Relaxed structures from a DFT study of Al at the coincidence interface of Mo(110) with Si-terminated 3C-SiC(111)

They can include metastable forms and reference structures, such as a clean host or a free molecule. Learned potentials proposed many of the starting structures, and made any amorphous part.

A periodic cell (AlC40Mo69Si40), relaxed in r2SCAN with the first 32 atoms held:
150
Lattice="-2.7286 7.7175 0 -10.9142 0 0 0.1092 -0.5503 23.1472" pbc="T T T"
Si -10.949 0.038 20.033
Si -5.492 0.038 20.033
Si -10.917 6.227 20.016
Si -5.46 6.227 20.016
Si -8.182 1.572 20.094
Si -2.725 1.572 20.094
Si -10.912 3.148 20.081
Si -5.455 3.148 20.081
Si -8.202 4.701 20.083
Si -2.745 4.701 20.083
C -7.278 0.025 20.551
C -1.821 0.025 20.551
C -10.006 4.699 20.576
C -4.549 4.699 20.576
C -12.711 6.24 20.667
C -7.254 6.24 20.667
C -10.028 1.592 20.796
C -4.571 1.592 20.796
C -7.26 3.145 20.77
C -1.803 3.145 20.77
Mo -10.318 -0.107 22.623
Mo -4.861 -0.107 22.623
Mo -8.581 2.448 22.64
Mo -3.124 2.448 22.64
Mo -12.339 5.031 22.587
Mo -6.882 5.031 22.587
Mo -7.63 -0.115 22.688
Mo -2.173 -0.115 22.688
Mo -11.343 2.441 22.689
Mo -5.886 2.441 22.689
Mo -9.587 5.02 22.696
Mo -4.13 5.02 22.696
Mo -9.613 1.707 1.719
Mo -6.874 1.724 1.681
Mo -4.154 1.708 1.719
Mo -1.419 1.724 1.683
Mo -10.555 4.274 1.672
Mo -7.819 4.294 1.71
Mo -5.095 4.275 1.673
Mo -2.363 4.292 1.712
Mo -11.464 6.842 1.71
Mo -6.005 6.845 1.71
Mo -8.702 6.862 1.726
Mo -3.246 6.863 1.728
Mo -10.549 0.422 3.923
Mo -7.818 0.422 3.948
Mo -5.084 0.422 3.92
Mo -2.354 0.419 3.946
Mo -11.453 2.994 3.931
Mo -8.718 2.996 3.911
Mo -5.991 2.994 3.928
Mo -3.26 3.001 3.919
Mo -12.352 5.566 3.93
Mo -9.631 5.579 3.937
Mo -6.885 5.56 3.933
Mo -4.17 5.58 3.941
Mo -9.655 1.718 6.148
Mo -6.902 1.706 6.126
Mo -4.185 1.71 6.147
Mo -1.453 1.714 6.149
Mo -10.528 4.276 6.134
Mo -7.823 4.275 6.135
Mo -8.718 6.847 6.139
Mo -11.458 6.858 6.144
Mo -6.008 6.857 6.148
Mo -5.063 4.262 6.155
Mo -2.356 4.271 6.163
Mo -3.265 6.849 6.165
Mo -8.755 2.963 8.323
Mo -5.969 2.982 8.344
Mo -10.62 0.392 8.447
Mo -7.915 0.443 8.355
Mo -5.181 0.425 8.413
Mo -2.462 0.47 8.398
Mo -11.414 2.983 8.41
Mo -3.29 3.006 8.417
Mo -12.29 5.484 8.392
Mo -6.832 5.503 8.355
Mo -9.548 5.604 8.398
Mo -4.114 5.635 8.429
Al -7.432 3.56 10.457
Mo -7.146 -0.151 10.632
Mo -9.908 1.632 10.627
Mo -4.444 1.595 10.619
Mo -1.861 3.165 10.621
Mo -10.19 4.628 10.619
Mo -4.763 4.575 10.619
Mo -12.932 6.231 10.65
Mo -7.389 6.39 10.627
Mo -1.633 -0.011 10.653
Si -8.208 1.609 12.502
Si -2.758 1.588 12.535
Si -10.968 3.128 12.526
Si -5.541 3.129 12.52
Si -2.808 4.675 12.521
Si -10.982 6.227 12.534
Si -5.496 6.23 12.512
Si -10.934 0.058 12.563
Si -5.506 0.078 12.551
Si -8.251 4.713 12.556
C -10.028 1.599 13.142
C -4.586 1.606 13.143
C -1.859 3.137 13.147
C -10.055 4.68 13.147
C -4.605 4.671 13.14
C -7.32 0.058 13.153
C -1.846 0.051 13.161
C -7.329 3.147 13.171
C -12.777 6.215 13.166
C -7.312 6.245 13.154
Si -7.31 0.052 15.042
Si -1.847 0.05 15.046
Si -10.032 1.599 15.039
Si -4.58 1.6 15.04
Si -1.854 3.136 15.04
Si -10.04 4.68 15.045
Si -4.587 4.679 15.035
Si -12.763 6.219 15.049
Si -7.299 6.229 15.046
Si -7.316 3.139 15.057
C -9.119 0.056 15.639
C -3.658 0.062 15.64
C -0.934 1.594 15.647
C -3.666 3.141 15.647
C -11.848 4.672 15.643
C -6.391 4.678 15.646
C -9.114 6.223 15.641
C -3.66 6.219 15.644
C -6.394 1.593 15.652
C -9.127 3.141 15.659
Si -9.109 0.052 17.54
Si -3.651 0.054 17.541
Si -11.841 4.675 17.544
Si -6.383 4.678 17.544
Si -9.112 6.218 17.548
Si -3.657 6.217 17.549
Si -6.39 1.594 17.558
Si -0.933 1.596 17.556
Si -9.12 3.141 17.564
Si -3.661 3.142 17.559
C -10.912 0.053 18.143
C -5.454 0.053 18.144
C -10.932 6.22 18.114
C -5.475 6.222 18.116
C -8.21 1.606 18.175
C -2.752 1.607 18.174
C -10.934 3.125 18.174
C -5.476 3.126 18.171
C -8.182 4.676 18.164
C -2.725 4.676 18.163

A periodic cell (C40Mo70Si40), relaxed in r2SCAN with the first 32 atoms held:
150
Lattice="-2.7286 7.7175 0 -10.9142 0 0 0.1092 -0.5503 23.1472" pbc="T T T"
Si -10.949 0.038 20.033
Si -5.492 0.038 20.033
Si -10.917 6.227 20.016
Si -5.46 6.227 20.016
Si -8.182 1.572 20.094
Si -2.725 1.572 20.094
Si -10.912 3.148 20.081
Si -5.455 3.148 20.081
Si -8.202 4.701 20.083
Si -2.745 4.701 20.083
C -7.278 0.025 20.551
C -1.821 0.025 20.551
C -10.006 4.699 20.576
C -4.549 4.699 20.576
C -12.711 6.24 20.667
C -7.254 6.24 20.667
C -10.028 1.592 20.796
C -4.571 1.592 20.796
C -7.26 3.145 20.77
C -1.803 3.145 20.77
Mo -10.318 -0.107 22.623
Mo -4.861 -0.107 22.623
Mo -8.581 2.448 22.64
Mo -3.124 2.448 22.64
Mo -12.339 5.031 22.587
Mo -6.882 5.031 22.587
Mo -7.63 -0.115 22.688
Mo -2.173 -0.115 22.688
Mo -11.343 2.441 22.689
Mo -5.886 2.441 22.689
Mo -9.587 5.02 22.696
Mo -4.13 5.02 22.696
Mo -9.608 1.71 1.722
Mo -6.871 1.726 1.686
Mo -4.151 1.71 1.722
Mo -1.414 1.726 1.686
Mo -10.551 4.276 1.675
Mo -7.817 4.295 1.714
Mo -5.094 4.276 1.675
Mo -2.36 4.295 1.714
Mo -11.459 6.847 1.718
Mo -6.002 6.847 1.718
Mo -8.699 6.864 1.726
Mo -3.242 6.864 1.726
Mo -10.541 0.428 3.932
Mo -5.084 0.428 3.932
Mo -11.446 2.999 3.932
Mo -8.711 3.001 3.92
Mo -5.989 2.999 3.932
Mo -3.254 3.001 3.92
Mo -12.342 5.567 3.933
Mo -9.622 5.582 3.947
Mo -6.885 5.567 3.933
Mo -4.165 5.582 3.947
Mo -7.808 0.423 3.951
Mo -2.351 0.423 3.951
Mo -6.902 1.72 6.149
Mo -1.445 1.72 6.149
Mo -10.512 4.276 6.149
Mo -5.055 4.276 6.149
Mo -11.453 6.865 6.147
Mo -5.996 6.865 6.147
Mo -9.643 1.722 6.152
Mo -4.186 1.722 6.152
Mo -7.805 4.276 6.16
Mo -2.348 4.276 6.16
Mo -8.71 6.854 6.155
Mo -3.253 6.854 6.155
Mo -10.607 0.406 8.425
Mo -5.15 0.406 8.425
Mo -7.907 0.47 8.376
Mo -2.45 0.47 8.376
Mo -11.402 2.979 8.412
Mo -8.725 3.004 8.418
Mo -5.945 2.979 8.412
Mo -3.268 3.004 8.418
Mo -12.279 5.484 8.393
Mo -6.823 5.484 8.392
Mo -9.562 5.623 8.411
Mo -4.105 5.623 8.411
Mo -7.119 -0.08 10.633
Mo -1.662 -0.08 10.634
Mo -9.953 1.625 10.624
Mo -4.496 1.626 10.624
Mo -7.343 3.191 10.629
Mo -1.886 3.191 10.629
Mo -10.198 4.612 10.606
Mo -4.741 4.612 10.607
Mo -12.918 6.274 10.636
Mo -7.46 6.274 10.635
Si -8.226 1.584 12.519
Si -2.769 1.584 12.519
Si -10.984 3.128 12.526
Si -5.527 3.128 12.526
Si -8.267 4.685 12.518
Si -2.81 4.685 12.518
Si -10.979 6.223 12.517
Si -5.522 6.222 12.517
Si -10.955 0.055 12.56
Si -5.497 0.055 12.559
C -10.045 1.596 13.141
C -4.588 1.596 13.141
C -7.329 3.135 13.142
C -1.872 3.135 13.142
C -10.066 4.673 13.143
C -4.609 4.672 13.143
C -7.32 0.048 13.154
C -1.863 0.048 13.154
C -12.781 6.221 13.161
C -7.324 6.221 13.161
Si -7.314 0.045 15.043
Si -1.857 0.045 15.043
Si -10.041 1.594 15.039
Si -4.583 1.594 15.039
Si -7.318 3.133 15.036
Si -1.861 3.133 15.036
Si -10.045 4.676 15.037
Si -4.588 4.676 15.037
Si -12.766 6.217 15.045
Si -7.309 6.217 15.046
C -9.123 0.053 15.639
C -3.666 0.053 15.639
C -6.399 1.591 15.645
C -0.942 1.59 15.645
C -9.128 3.136 15.647
C -3.671 3.136 15.647
C -11.853 4.669 15.639
C -6.396 4.669 15.64
C -9.12 6.217 15.642
C -3.663 6.217 15.642
Si -9.112 0.05 17.539
Si -3.655 0.05 17.539
Si -11.844 4.673 17.542
Si -6.387 4.673 17.542
Si -9.116 6.215 17.548
Si -3.659 6.215 17.548
Si -6.394 1.593 17.554
Si -0.936 1.593 17.554
Si -9.12 3.139 17.559
Si -3.663 3.139 17.559
C -10.914 0.052 18.142
C -5.457 0.052 18.142
C -10.935 6.218 18.113
C -5.478 6.218 18.113
C -8.212 1.604 18.173
C -2.755 1.604 18.173
C -10.935 3.123 18.17
C -5.478 3.123 18.17
C -8.185 4.673 18.162
C -2.727 4.673 18.162

A slab (AlC40Mo69Si40, net moment 1.9 μB), relaxed in r2SCAN with the first 32 atoms held:
150
Lattice="-2.7286 7.7175 0 -10.9142 0 0 0 0 34.14" pbc="T T F"
Si -5.492 0.038 13.994
Si -0.035 0.038 13.994
Si -10.912 3.148 14.042
Si -5.455 3.148 14.042
Si -8.202 4.701 14.045
Si -2.745 4.701 14.045
Si -10.917 6.227 13.978
Si -5.46 6.227 13.978
Si -8.182 1.572 14.055
Si -2.725 1.572 14.055
C -7.278 0.025 14.513
C -1.821 0.025 14.513
C -10.006 4.699 14.537
C -4.549 4.699 14.537
C -12.711 6.24 14.628
C -7.254 6.24 14.628
C -7.26 3.145 14.731
C -1.803 3.145 14.731
C -10.028 1.592 14.758
C -4.571 1.592 14.758
Mo -12.339 5.031 16.548
Mo -6.882 5.031 16.548
Mo -11.343 2.441 16.65
Mo -8.581 2.448 16.601
Mo -5.886 2.441 16.65
Mo -3.124 2.448 16.601
Mo -13.046 7.61 16.584
Mo -10.358 7.602 16.65
Mo -7.589 7.61 16.584
Mo -4.901 7.602 16.65
Mo -9.587 5.02 16.657
Mo -4.13 5.02 16.657
Si -5.511 0.049 6.502
Si -0.054 0.049 6.502
Si -8.242 1.587 6.505
Si -2.785 1.587 6.504
Si -10.97 3.136 6.501
Si -5.512 3.136 6.501
Si -8.239 4.677 6.5
Si -2.782 4.677 6.5
Si -10.966 6.224 6.502
Si -5.509 6.224 6.502
C -7.318 0.047 7.098
C -1.861 0.047 7.098
C -10.051 1.594 7.099
C -4.594 1.594 7.099
C -7.324 3.131 7.096
C -1.867 3.131 7.096
C -10.049 4.68 7.095
C -4.592 4.68 7.095
C -12.776 6.221 7.094
C -7.318 6.221 7.094
Si -7.311 0.047 8.998
Si -1.854 0.047 8.998
Si -10.044 1.594 9.001
Si -4.587 1.594 9.001
Si -7.317 3.132 8.998
Si -1.86 3.132 8.998
Si -10.041 4.679 8.997
Si -4.584 4.679 8.997
Si -12.766 6.221 8.996
Si -7.309 6.221 8.996
C -9.122 0.054 9.605
C -3.665 0.054 9.605
C -6.401 1.59 9.619
C -0.944 1.591 9.619
C -9.128 3.138 9.62
C -3.671 3.138 9.62
C -11.852 4.671 9.606
C -6.395 4.671 9.606
C -9.117 6.221 9.611
C -3.66 6.221 9.611
Si -9.112 0.05 11.498
Si -3.655 0.05 11.497
Si -6.395 1.593 11.516
Si -0.938 1.593 11.516
Si -9.121 3.14 11.52
Si -3.664 3.14 11.52
Si -11.844 4.675 11.501
Si -6.387 4.675 11.5
Si -9.115 6.217 11.507
Si -3.658 6.217 11.507
C -10.914 0.053 12.111
C -5.456 0.053 12.111
C -8.213 1.605 12.144
C -2.756 1.604 12.143
C -10.937 3.124 12.139
C -5.48 3.124 12.139
C -8.185 4.675 12.132
C -2.728 4.675 12.132
C -10.934 6.219 12.082
C -5.477 6.219 12.082
Mo -9.495 1.162 18.837
Mo -6.761 1.179 18.796
Mo -4.041 1.159 18.835
Mo -1.3 1.18 18.792
Mo -10.438 3.727 18.784
Mo -7.705 3.746 18.818
Mo -4.986 3.728 18.784
Mo -2.248 3.746 18.821
Mo -11.347 6.298 18.824
Mo -8.591 6.314 18.835
Mo -5.89 6.3 18.829
Mo -3.132 6.316 18.835
Mo -11.337 2.454 21.043
Mo -8.602 2.451 21.033
Mo -5.872 2.453 21.038
Mo -3.144 2.452 21.019
Mo -12.226 5.023 21.037
Mo -9.511 5.034 21.048
Mo -6.784 5.027 21.031
Mo -13.148 7.595 21.026
Mo -7.7 7.604 21.047
Mo -4.046 5.025 21.055
Mo -10.415 7.588 21.061
Mo -4.964 7.592 21.06
Mo -1.323 1.164 23.248
Mo -4.962 3.739 23.247
Mo -9.508 1.167 23.27
Mo -6.788 1.155 23.275
Mo -4.063 1.154 23.266
Mo -7.686 3.738 23.282
Mo -2.224 3.743 23.281
Mo -10.415 3.753 23.276
Mo -11.328 6.316 23.284
Mo -8.601 6.304 23.288
Mo -5.874 6.314 23.253
Mo -3.142 6.311 23.266
Mo -5.853 2.429 25.512
Mo -11.308 2.453 25.488
Mo -8.601 2.459 25.473
Mo -3.126 2.482 25.463
Mo -12.235 5.034 25.543
Mo -9.527 5.032 25.529
Mo -6.79 5.028 25.497
Mo -4.058 5.034 25.469
Mo -13.126 7.591 25.5
Mo -10.411 7.594 25.526
Mo -7.703 7.562 25.494
Mo -4.989 7.613 25.51
Mo -1.261 1.104 27.618
Mo -9.576 1.247 27.601
Mo -6.815 1.337 27.57
Mo -10.392 3.598 27.575
Mo -7.629 3.685 27.59
Mo -2.344 3.655 27.571
Mo -4.988 3.783 27.622
Mo -5.69 6.27 27.638
Mo -3.245 6.329 27.633
Al -4.001 1.188 27.712

A slab (AlC40Mo70Si40, net moment 1 μB), relaxed in r2SCAN with the first 32 atoms held:
151
Lattice="-2.7286 7.7175 0 -10.9142 0 0 0 0 34.14" pbc="T T F"
Si -5.492 0.038 13.994
Si -0.035 0.038 13.994
Si -10.912 3.148 14.042
Si -5.455 3.148 14.042
Si -8.202 4.701 14.045
Si -2.745 4.701 14.045
Si -10.917 6.227 13.978
Si -5.46 6.227 13.978
Si -8.182 1.572 14.055
Si -2.725 1.572 14.055
C -7.278 0.025 14.513
C -1.821 0.025 14.513
C -10.006 4.699 14.537
C -4.549 4.699 14.537
C -12.711 6.24 14.628
C -7.254 6.24 14.628
C -7.26 3.145 14.731
C -1.803 3.145 14.731
C -10.028 1.592 14.758
C -4.571 1.592 14.758
Mo -12.339 5.031 16.548
Mo -6.882 5.031 16.548
Mo -11.343 2.441 16.65
Mo -8.581 2.448 16.601
Mo -5.886 2.441 16.65
Mo -3.124 2.448 16.601
Mo -13.046 7.61 16.584
Mo -10.358 7.602 16.65
Mo -7.589 7.61 16.584
Mo -4.901 7.602 16.65
Mo -9.587 5.02 16.657
Mo -4.13 5.02 16.657
Al -10.049 1.592 4.818
Si -5.516 0.051 6.496
Si -0.042 0.061 6.491
Si -8.261 1.591 6.49
Si -2.776 1.588 6.498
Si -10.96 3.124 6.489
Si -5.517 3.135 6.498
Si -8.241 4.675 6.495
Si -2.781 4.677 6.5
Si -10.971 6.224 6.497
Si -5.506 6.227 6.498
C -1.855 0.048 7.091
C -7.326 0.05 7.087
C -4.592 1.594 7.09
C -7.328 3.129 7.09
C -1.861 3.133 7.088
C -10.05 4.679 7.087
C -4.594 4.679 7.09
C -12.779 6.222 7.09
C -7.319 6.223 7.085
C -10.054 1.594 7.2
Si -7.315 0.048 8.993
Si -1.851 0.049 8.995
Si -10.045 1.594 9.038
Si -4.586 1.595 8.995
Si -7.321 3.132 8.995
Si -1.857 3.132 8.994
Si -10.041 4.677 8.992
Si -4.584 4.679 8.994
Si -12.766 6.223 8.994
Si -7.31 6.222 8.99
C -9.12 0.049 9.619
C -3.664 0.054 9.6
C -6.402 1.59 9.615
C -0.95 1.591 9.633
C -9.126 3.142 9.633
C -3.67 3.138 9.615
C -11.852 4.672 9.603
C -6.397 4.671 9.601
C -9.119 6.222 9.605
C -3.66 6.222 9.609
Si -9.109 0.046 11.503
Si -3.655 0.05 11.495
Si -6.395 1.594 11.513
Si -0.942 1.593 11.521
Si -9.119 3.144 11.525
Si -3.664 3.14 11.517
Si -11.843 4.674 11.499
Si -6.387 4.675 11.498
Si -9.115 6.217 11.503
Si -3.657 6.218 11.505
C -10.914 0.052 12.114
C -5.457 0.053 12.11
C -8.212 1.605 12.146
C -2.759 1.604 12.146
C -10.937 3.124 12.142
C -5.48 3.124 12.138
C -8.183 4.678 12.134
C -2.728 4.674 12.131
C -10.932 6.217 12.085
C -5.477 6.22 12.081
Mo -9.497 1.161 18.833
Mo -6.762 1.18 18.796
Mo -4.042 1.16 18.834
Mo -1.303 1.178 18.792
Mo -10.443 3.726 18.787
Mo -7.708 3.747 18.821
Mo -4.987 3.728 18.783
Mo -2.25 3.746 18.822
Mo -11.347 6.3 18.824
Mo -8.593 6.314 18.837
Mo -5.894 6.3 18.827
Mo -3.133 6.313 18.84
Mo -11.336 2.453 21.038
Mo -8.606 2.452 21.037
Mo -5.874 2.453 21.039
Mo -3.149 2.452 21.015
Mo -12.232 5.018 21.047
Mo -6.785 5.024 21.031
Mo -13.152 7.596 21.026
Mo -7.705 7.602 21.043
Mo -9.514 5.037 21.054
Mo -4.055 5.03 21.052
Mo -10.425 7.587 21.061
Mo -4.97 7.594 21.06
Mo -9.517 1.168 23.276
Mo -6.789 1.151 23.276
Mo -4.068 1.158 23.277
Mo -1.331 1.169 23.251
Mo -7.697 3.738 23.275
Mo -4.967 3.735 23.256
Mo -2.232 3.748 23.275
Mo -10.423 3.754 23.281
Mo -11.335 6.321 23.287
Mo -8.607 6.301 23.288
Mo -5.886 6.314 23.256
Mo -3.142 6.309 23.257
Mo -5.895 2.448 25.496
Mo -11.32 2.46 25.496
Mo -8.606 2.453 25.473
Mo -3.15 2.453 25.513
Mo -12.25 5.038 25.543
Mo -9.528 5.031 25.526
Mo -6.801 5.031 25.507
Mo -4.068 5.03 25.48
Mo -13.143 7.592 25.505
Mo -10.416 7.594 25.524
Mo -7.695 7.587 25.542
Mo -4.961 7.594 25.482
Mo -1.297 1.124 27.632
Mo -9.606 1.23 27.613
Mo -4.005 1.187 27.57
Mo -6.822 1.298 27.573
Mo -10.397 3.607 27.57
Mo -7.608 3.674 27.616
Mo -2.296 3.72 27.57
Mo -5.006 3.78 27.633
Mo -5.769 6.292 27.636
Mo -3.261 6.332 27.635

A slab (AlC40Mo69Si40, net moment 2 μB), relaxed in r2SCAN with the first 32 atoms held:
150
Lattice="-2.7286 7.7175 0 -10.9142 0 0 0 0 34.14" pbc="T T F"
Si -5.492 0.038 13.994
Si -0.035 0.038 13.994
Si -10.912 3.148 14.042
Si -5.455 3.148 14.042
Si -8.202 4.701 14.045
Si -2.745 4.701 14.045
Si -10.917 6.227 13.978
Si -5.46 6.227 13.978
Si -8.182 1.572 14.055
Si -2.725 1.572 14.055
C -7.278 0.025 14.513
C -1.821 0.025 14.513
C -10.006 4.699 14.537
C -4.549 4.699 14.537
C -12.711 6.24 14.628
C -7.254 6.24 14.628
C -7.26 3.145 14.731
C -1.803 3.145 14.731
C -10.028 1.592 14.758
C -4.571 1.592 14.758
Mo -12.339 5.031 16.548
Mo -6.882 5.031 16.548
Mo -11.343 2.441 16.65
Mo -8.581 2.448 16.601
Mo -5.886 2.441 16.65
Mo -3.124 2.448 16.601
Mo -13.046 7.61 16.584
Mo -10.358 7.602 16.65
Mo -7.589 7.61 16.584
Mo -4.901 7.602 16.65
Mo -9.587 5.02 16.657
Mo -4.13 5.02 16.657
Si -5.511 0.049 6.502
Si -0.054 0.049 6.502
Si -8.242 1.587 6.505
Si -2.785 1.587 6.505
Si -10.97 3.136 6.501
Si -5.512 3.136 6.501
Si -8.239 4.677 6.5
Si -2.782 4.677 6.5
Si -10.966 6.224 6.502
Si -5.509 6.224 6.502
C -7.318 0.047 7.099
C -1.861 0.047 7.099
C -10.051 1.594 7.099
C -4.594 1.594 7.099
C -7.324 3.131 7.096
C -1.867 3.131 7.096
C -10.049 4.68 7.095
C -4.592 4.68 7.095
C -12.776 6.221 7.094
C -7.319 6.221 7.094
Si -7.311 0.047 8.998
Si -1.854 0.047 8.998
Si -10.044 1.594 9.001
Si -4.587 1.594 9.001
Si -7.317 3.132 8.998
Si -1.86 3.132 8.998
Si -10.041 4.679 8.997
Si -4.584 4.679 8.997
Si -12.766 6.221 8.996
Si -7.309 6.221 8.996
C -9.122 0.054 9.605
C -3.665 0.054 9.605
C -6.401 1.59 9.619
C -0.944 1.59 9.619
C -9.128 3.137 9.62
C -3.671 3.137 9.62
C -11.853 4.671 9.606
C -6.395 4.671 9.606
C -9.118 6.221 9.611
C -3.66 6.221 9.612
Si -3.655 0.05 11.498
Si -9.112 0.05 11.498
Si -6.395 1.593 11.516
Si -0.938 1.593 11.516
Si -9.121 3.14 11.52
Si -3.664 3.14 11.52
Si -11.844 4.675 11.501
Si -6.387 4.675 11.5
Si -9.115 6.217 11.507
Si -3.658 6.217 11.507
C -10.914 0.053 12.111
C -5.456 0.053 12.111
C -8.213 1.605 12.143
C -2.756 1.604 12.143
C -10.937 3.124 12.139
C -5.48 3.124 12.139
C -8.185 4.675 12.132
C -2.728 4.675 12.132
C -10.934 6.219 12.082
C -5.477 6.219 12.082
Mo -9.5 1.158 18.834
Mo -6.763 1.176 18.794
Mo -4.043 1.159 18.835
Mo -1.305 1.176 18.794
Mo -10.442 3.722 18.785
Mo -7.707 3.746 18.823
Mo -4.989 3.724 18.782
Mo -2.249 3.743 18.821
Mo -11.35 6.295 18.82
Mo -8.593 6.31 18.84
Mo -5.896 6.3 18.822
Mo -3.135 6.309 18.839
Mo -11.339 2.448 21.037
Mo -8.606 2.447 21.035
Mo -3.153 2.45 21.019
Mo -5.874 2.451 21.044
Mo -12.233 5.011 21.042
Mo -6.78 5.016 21.034
Mo -4.052 5.035 21.044
Mo -13.147 7.597 21.028
Mo -7.705 7.598 21.04
Mo -9.519 5.032 21.054
Mo -10.424 7.586 21.064
Mo -4.971 7.589 21.06
Mo -6.799 1.139 23.267
Mo -4.069 1.149 23.279
Mo -9.524 1.162 23.269
Mo -1.328 1.165 23.25
Mo -10.418 3.741 23.286
Mo -7.7 3.737 23.268
Mo -4.968 3.728 23.262
Mo -2.234 3.744 23.273
Mo -11.344 6.317 23.28
Mo -8.6 6.3 23.275
Mo -5.89 6.313 23.263
Mo -3.144 6.299 23.261
Mo -5.869 2.489 25.442
Mo -8.564 2.438 25.51
Mo -3.131 2.439 25.516
Mo -11.328 2.459 25.496
Mo -12.259 5.028 25.544
Mo -9.528 5.026 25.499
Mo -4.071 5.028 25.487
Mo -6.822 5.051 25.502
Mo -13.143 7.595 25.516
Mo -10.43 7.557 25.473
Mo -4.958 7.583 25.481
Mo -7.74 7.615 25.576
Mo -7.699 3.808 27.546
Mo -1.305 1.137 27.644
Al -6.759 1.241 27.641
Mo -3.946 1.166 27.564
Mo -9.588 1.251 27.585
Mo -10.401 3.613 27.562
Mo -5.058 3.704 27.602
Mo -2.291 3.708 27.576
Mo -5.768 6.272 27.638
Mo -3.273 6.307 27.628

A slab (AlC40Mo69Si40, net moment 2 μB), relaxed in r2SCAN with the first 32 atoms held:
150
Lattice="-2.7286 7.7175 0 -10.9142 0 0 0 0 34.14" pbc="T T F"
Si -5.492 0.038 13.994
Si -0.035 0.038 13.994
Si -10.912 3.148 14.042
Si -5.455 3.148 14.042
Si -8.202 4.701 14.045
Si -2.745 4.701 14.045
Si -10.917 6.227 13.978
Si -5.46 6.227 13.978
Si -8.182 1.572 14.055
Si -2.725 1.572 14.055
C -7.278 0.025 14.513
C -1.821 0.025 14.513
C -10.006 4.699 14.537
C -4.549 4.699 14.537
C -12.711 6.24 14.628
C -7.254 6.24 14.628
C -7.26 3.145 14.731
C -1.803 3.145 14.731
C -10.028 1.592 14.758
C -4.571 1.592 14.758
Mo -12.339 5.031 16.548
Mo -6.882 5.031 16.548
Mo -11.343 2.441 16.65
Mo -8.581 2.448 16.601
Mo -5.886 2.441 16.65
Mo -3.124 2.448 16.601
Mo -13.046 7.61 16.584
Mo -10.358 7.602 16.65
Mo -7.589 7.61 16.584
Mo -4.901 7.602 16.65
Mo -9.587 5.02 16.657
Mo -4.13 5.02 16.657
Si -5.511 0.048 6.502
Si -0.054 0.048 6.502
Si -8.242 1.587 6.505
Si -2.785 1.587 6.505
Si -10.97 3.136 6.501
Si -5.512 3.136 6.501
Si -8.239 4.677 6.5
Si -2.782 4.677 6.5
Si -10.966 6.224 6.502
Si -5.509 6.224 6.502
C -7.318 0.047 7.099
C -1.861 0.047 7.099
C -10.051 1.594 7.099
C -4.594 1.594 7.099
C -7.324 3.131 7.096
C -1.867 3.131 7.096
C -10.049 4.68 7.095
C -4.592 4.68 7.095
C -12.776 6.221 7.095
C -7.319 6.221 7.094
Si -7.311 0.047 8.999
Si -1.854 0.047 8.999
Si -10.044 1.594 9.001
Si -4.587 1.594 9.001
Si -7.317 3.132 8.998
Si -1.86 3.132 8.998
Si -10.041 4.679 8.997
Si -4.584 4.679 8.997
Si -12.766 6.221 8.996
Si -7.309 6.221 8.996
C -9.122 0.054 9.606
C -3.665 0.054 9.605
C -6.401 1.59 9.619
C -0.944 1.59 9.62
C -9.128 3.137 9.62
C -3.671 3.137 9.62
C -11.853 4.671 9.606
C -6.395 4.671 9.606
C -9.117 6.221 9.612
C -3.66 6.221 9.612
Si -9.112 0.05 11.498
Si -3.655 0.05 11.498
Si -6.395 1.593 11.516
Si -0.938 1.593 11.516
Si -9.121 3.14 11.52
Si -3.664 3.14 11.52
Si -11.844 4.674 11.501
Si -6.387 4.675 11.5
Si -9.115 6.217 11.507
Si -3.658 6.217 11.507
C -10.914 0.053 12.111
C -5.456 0.053 12.111
C -8.213 1.604 12.144
C -2.756 1.604 12.144
C -10.937 3.124 12.139
C -5.48 3.124 12.139
C -8.185 4.675 12.132
C -2.728 4.674 12.132
C -10.934 6.219 12.082
C -5.477 6.219 12.082
Mo -9.497 1.16 18.834
Mo -6.762 1.179 18.795
Mo -4.041 1.158 18.835
Mo -1.306 1.177 18.795
Mo -10.441 3.723 18.784
Mo -7.708 3.748 18.822
Mo -4.984 3.724 18.787
Mo -2.248 3.75 18.819
Mo -11.344 6.301 18.824
Mo -8.591 6.313 18.837
Mo -5.891 6.298 18.825
Mo -3.131 6.313 18.837
Mo -8.6 2.447 21.043
Mo -3.147 2.445 21.018
Mo -11.336 2.452 21.037
Mo -5.876 2.452 21.031
Mo -12.232 5.012 21.046
Mo -6.782 5.02 21.029
Mo -13.15 7.593 21.023
Mo -7.702 7.6 21.036
Mo -9.513 5.033 21.054
Mo -4.059 5.03 21.061
Mo -10.425 7.584 21.059
Mo -4.963 7.588 21.056
Mo -1.324 1.171 23.25
Mo -4.951 3.735 23.24
Mo -6.765 1.137 23.29
Mo -9.523 1.171 23.269
Mo -4.059 1.166 23.251
Mo -7.687 3.726 23.269
Mo -10.415 3.754 23.281
Mo -2.225 3.752 23.275
Mo -11.339 6.323 23.282
Mo -8.604 6.287 23.271
Mo -5.9 6.323 23.278
Mo -3.137 6.311 23.258
Mo -8.612 2.438 25.476
Mo -5.868 2.43 25.483
Mo -3.157 2.442 25.5
Mo -11.311 2.472 25.501
Mo -12.247 5.034 25.534
Mo -9.498 5.048 25.526
Mo -6.765 4.951 25.483
Mo -4.053 5.032 25.48
Mo -13.156 7.596 25.51
Mo -10.47 7.587 25.488
Mo -4.973 7.595 25.483
Al -7.74 7.508 25.601
Mo -6.766 1.248 27.511
Mo -9.612 1.237 27.614
Mo -1.322 1.167 27.638
Mo -3.948 1.285 27.623
Mo -10.384 3.604 27.57
Mo -7.577 3.622 27.608
Mo -2.286 3.734 27.576
Mo -5.795 6.305 27.565
Mo -3.278 6.334 27.628
Mo -4.968 3.769 27.652
